Relaxed surfaces of TlMoP3O12 (R-3)

Miller indices refer to the conventional cell with roughly a = 8.7 Å, c = 22.8 Å. A slab's termination, or an adsorbate's site, needn't be the most stable one. Unless it was free, the lattice is the bulk crystal's, which may come from another functional.

A (01-12) slab (4 Mo, 48 O, 12 P and 4 Tl atoms), relaxed in r2SCAN with the first 26 atoms held:
68
Lattice="8.6204 0 0 0 9.0985 0 0 0 26.8268" pbc="T T F"
O 4.559 7.838 11.157
O 1.357 9.018 11.329
O 1.682 5.848 11.498
Mo 4.31 2.717 11.608
Tl 0 7.308 11.635
O 6.91 8.683 11.841
O 7.187 5.613 11.859
P 7.324 4.126 12.002
P 5.435 8.624 12.086
O 4.936 1.014 12.168
O 5.867 3.567 12.247
O 8.267 3.563 13.018
O 3.471 2.887 13.287
O 5.149 8.074 13.54
O 0.353 7.398 13.809
O 2.753 7.394 14.58
O 3.685 0.848 14.658
P 3.185 2.337 14.74
P 1.296 6.834 14.825
O 1.71 2.277 14.985
O 1.433 5.348 14.968
Tl 0 3.653 15.192
Mo 4.31 8.244 15.219
O 6.938 5.112 15.328
O 7.263 1.943 15.497
O 4.061 3.123 15.67
O 0.711 3.065 7.333
O 4.572 2.456 7.553
O 7.739 4.964 8.219
O 6.994 2.291 8.308
O 5.727 6.457 8.285
P 5.484 1.847 8.516
O 5.588 0.319 8.634
P 7.135 6.234 8.678
Mo 8.596 3.136 8.827
O 2.471 0.125 9.007
Tl 4.132 7.873 9.052
O 2.925 6.092 9.241
O 7.957 7.239 9.369
O 0.615 1.567 9.625
O 1.453 4.163 9.614
O 5.181 2.409 9.987
P 1.827 0.794 10.21
P 2.372 5.182 10.328
O 7.668 3.558 10.61
O 2.755 1.859 10.846
O 3.549 4.343 10.967
O 5.071 6.617 15.86
O 5.865 0.003 15.981
O 0.952 7.402 16.217
P 6.248 5.778 16.498
P 6.794 1.068 16.617
O 3.439 8.552 16.84
O 8.006 0.296 17.202
O 7.167 6.798 17.213
O 0.664 3.721 17.458
O 5.695 4.868 17.586
O 6.149 1.737 17.82
Tl 4.488 3.088 17.775
Mo 0.024 7.825 18
P 1.485 4.727 18.149
O 3.033 1.544 18.193
P 3.136 0.015 18.311
O 2.893 4.504 18.541
O 1.627 8.67 18.519
O 0.881 5.996 18.608
O 4.049 8.504 19.274
O 7.91 7.896 19.494

A (0001) slab (4 Mo, 48 O, 12 P and 4 Tl atoms), relaxed in r2SCAN:
68
Lattice="8.6204 0 0 -4.3102 7.4655 0 0 0 28.6984" pbc="T T F"
O 4.161 0.588 7.639
O 6.03 3.309 7.639
O 2.739 3.568 7.639
O 6.666 0.547 8.08
O 1.45 1.419 8.08
O 4.814 5.5 8.08
Tl 0 0 8.55
P 5.232 0.326 8.595
P 1.977 2.771 8.595
P 5.722 4.368 8.595
O 0.675 3.553 9.098
O -1.571 5.105 9.098
O 0.896 6.274 9.098
O 5.081 1.139 9.946
O 2.757 2.496 9.946
O 5.093 3.83 9.946
Mo 0 4.977 10.108
Mo 4.31 2.488 11.055
O -0.969 3.795 11.246
O 1.508 4.729 11.246
O -0.539 6.407 11.246
O 3.51 1.183 12.156
O 5.841 2.449 12.156
O 3.579 3.834 12.156
O -0.396 1.691 12.375
O 3.043 6.277 12.375
O -2.647 6.963 12.375
P -1.303 2.887 12.469
P 2.461 4.894 12.469
P -1.158 7.15 12.469
Tl 0 0 13.749
O -1.335 3.676 13.743
O 1.794 4.471 13.743
O -0.459 6.784 13.743
Tl 0 4.977 14.95
O 6.826 0.506 14.956
O 1.335 1.301 14.956
O 4.769 5.659 14.956
P 6.159 0.083 16.23
P 1.303 2.09 16.23
P 5.469 5.292 16.23
O 0.396 3.286 16.323
O -1.663 5.48 16.323
O 1.267 6.166 16.323
O 5.041 1.143 16.543
O 2.78 2.528 16.543
O 5.11 3.794 16.543
O 7.112 0.248 17.452
O 0.969 1.182 17.452
O 4.849 6.035 17.452
Mo 4.31 2.488 17.643
Mo 0 0 18.591
O 3.527 1.147 18.753
O 5.864 2.481 18.753
O 3.54 3.838 18.753
O -0.675 1.424 19.6
O 3.414 6.169 19.6
O -2.739 7.338 19.6
P 2.899 0.609 20.104
P 6.644 2.206 20.104
P 3.388 4.651 20.104
Tl 0 4.977 20.148
O -1.45 3.558 20.618
O 1.954 4.43 20.618
O -0.504 6.943 20.618
O 5.881 1.409 21.06
O 2.59 1.667 21.06
O 4.459 4.389 21.06

A (10-11) slab (4 Mo, 48 O, 12 P and 4 Tl atoms), relaxed in r2SCAN with the first 29 atoms held:
68
Lattice="8.6204 0 0 -4.3102 8.0128 0 0 0 28.5349" pbc="T T F"
O 1.357 3.436 11.571
O -0.249 0.813 11.789
P 3.185 7.609 11.82
O 1.71 7.763 12.02
O -1.71 3.626 12.152
O 4.559 2.563 12.383
P 5.435 3.78 12.352
O -1.357 7.953 12.601
O 3.685 6.613 12.93
Tl 0 2.604 13.096
O 5.149 4.569 13.69
P 2.421 0.294 13.955
O 1.682 1.584 14.149
O 0.353 4.356 14.386
O -2.784 7.098 14.413
O 7.187 1.718 14.558
Mo 4.31 5.985 14.609
O 2.753 4.955 14.872
O 3.592 0.288 15.015
O 3.41 7.434 15.442
P 1.296 4.796 15.462
P 7.324 0.899 15.807
O 0.901 6.273 15.826
O 5.028 5.406 16.253
O 5.867 0.739 16.397
O 1.433 3.977 16.711
Mo 0 7.722 16.659
O -0.353 1.339 16.882
O -1.526 6.609 16.856
O 0.622 3.605 6.446
O 4.379 1.979 7.318
O 6.857 2.554 7.501
O -1.604 7.709 7.58
Mo -0.33 3.638 7.802
O 3.731 6.055 7.957
O -0.826 5.345 8.099
P 5.385 2.444 8.289
O 5.213 3.936 8.689
P -1.355 6.8 8.713
O 0.621 3.028 9.23
Mo 4.241 5.474 9.433
O -2.663 6.366 9.431
O 5.726 1.612 9.504
O 2.692 4.295 9.653
O -0.286 7.086 9.734
O 2.623 1.792 10.043
P 1.915 3.093 10.229
O 3.441 6.852 10.474
Tl 4.34 0.799 11.067
O 4.904 4.733 11.276
O -1.634 4.119 16.933
P -2.4 5.379 17.247
O 3.368 1.179 17.535
Tl -0.101 3.146 18.131
O 0.557 7.105 18.327
O 4.061 3.386 18.531
O -2.858 5.555 18.665
P 3.171 2.061 18.758
O 1.752 2.228 19.147
O 6.488 2.576 19.354
O 0.523 4.81 19.383
P 0.465 6.287 19.738
P 5.127 2.974 19.78
O 4.157 1.64 19.952
Tl 3.857 5.901 20.008
O 1.764 6.698 20.485
O -0.705 6.794 20.493
O 4.887 3.948 20.885

A (11-20) slab (6 Mo, 72 O, 18 P and 6 Tl atoms), relaxed in r2SCAN with the first 40 atoms held:
102
Lattice="9.0985 0 0 0.9311 12.499 0 0 0 28.4568" pbc="T T F"
O 0.834 4.334 11.6
O 6.361 7.821 11.628
P 4.837 3.043 11.807
P 9.276 3.207 12.34
O 4.181 1.915 12.546
O 8.683 10.927 12.518
O 5.951 3.699 12.702
O 2.379 7.416 12.672
O 5.613 10.945 12.795
O 1.012 2.084 12.872
P 4.126 11.087 12.932
P 6.42 7.576 13.103
O 3.486 9.707 13.328
O 6.97 6.123 13.389
O 8.445 3.866 13.511
O 4.932 7.495 13.603
O 3.563 12.104 13.875
O 7.206 8.506 13.98
Tl 2.721 1.778 14.228
Mo 6.801 4.444 14.228
Mo 3.229 8.055 14.228
Tl 7.308 10.721 14.228
O 2.823 3.993 14.477
O 6.467 0.396 14.582
O 5.098 5.005 14.854
O 1.584 8.633 14.946
O 6.543 2.792 15.129
O 3.059 6.376 15.067
P 3.609 4.923 15.353
P 5.903 1.412 15.525
O 9.018 10.415 15.585
O 4.417 1.555 15.662
O 7.65 5.083 15.785
O 4.079 8.8 15.754
O 1.346 1.572 15.938
O 5.848 10.584 15.91
P 0.754 9.292 16.117
P 5.192 9.456 16.65
O 3.669 4.678 16.829
O 9.196 8.165 16.857
O 1.44 1.812 7.29
O 6.223 11.144 7.463
O 6.565 1.375 8.372
O 2.182 9.985 8.433
P 5.807 10.136 8.416
O 6.39 8.756 8.505
O 0.632 5.038 8.612
P 1.426 1.509 8.715
O 7.527 3.746 9.01
P 8.3 4.999 8.964
O 1.926 0.038 9.093
O 7.52 6.243 9.151
O 9.043 1.437 9.304
O 4.628 10.347 9.322
O 2.262 2.399 9.664
Mo 7.264 1.785 9.828
Mo 2.695 10.815 9.8
Tl 2.352 4.477 10.081
Tl 7.83 8.227 10.119
O 7.799 10.354 10.167
O 2.7 6.604 10.28
O 0.985 11.318 10.501
O 5.612 2.447 10.584
O 7.105 0.181 10.816
O 2.491 9.04 10.797
O 9.575 7.503 11.102
P 2.001 7.645 11.148
P 8.644 11.277 11.068
O 4.041 4.243 11.355
O 8.157 2.642 11.451
O 3.555 11.338 11.51
O 6.474 1.161 16.947
O 1.872 9.857 17.005
O 5.989 8.256 17.101
P 8.029 4.854 17.309
P 1.385 1.222 17.389
O 0.455 4.996 17.355
O 2.924 12.318 17.64
O 7.539 3.459 17.659
O 4.418 10.052 17.872
O 9.044 1.181 17.955
O 7.33 5.895 18.177
O 2.231 2.145 18.289
Tl 2.2 4.272 18.338
Tl 7.678 8.022 18.376
Mo 2.766 10.714 18.629
Mo 7.335 1.684 18.657
O 7.768 10.1 18.793
O 5.402 2.152 19.135
O 0.986 11.062 19.152
O 2.509 6.256 19.306
O 2.502 8.753 19.446
O 8.104 12.461 19.363
P 1.73 7.5 19.492
P 8.603 10.99 19.742
O 9.398 7.461 19.845
P 4.222 2.363 20.04
O 7.847 2.514 20.023
O 3.64 3.743 19.952
O 3.465 11.124 20.085
O 3.806 1.355 20.993
O 8.59 10.687 21.167
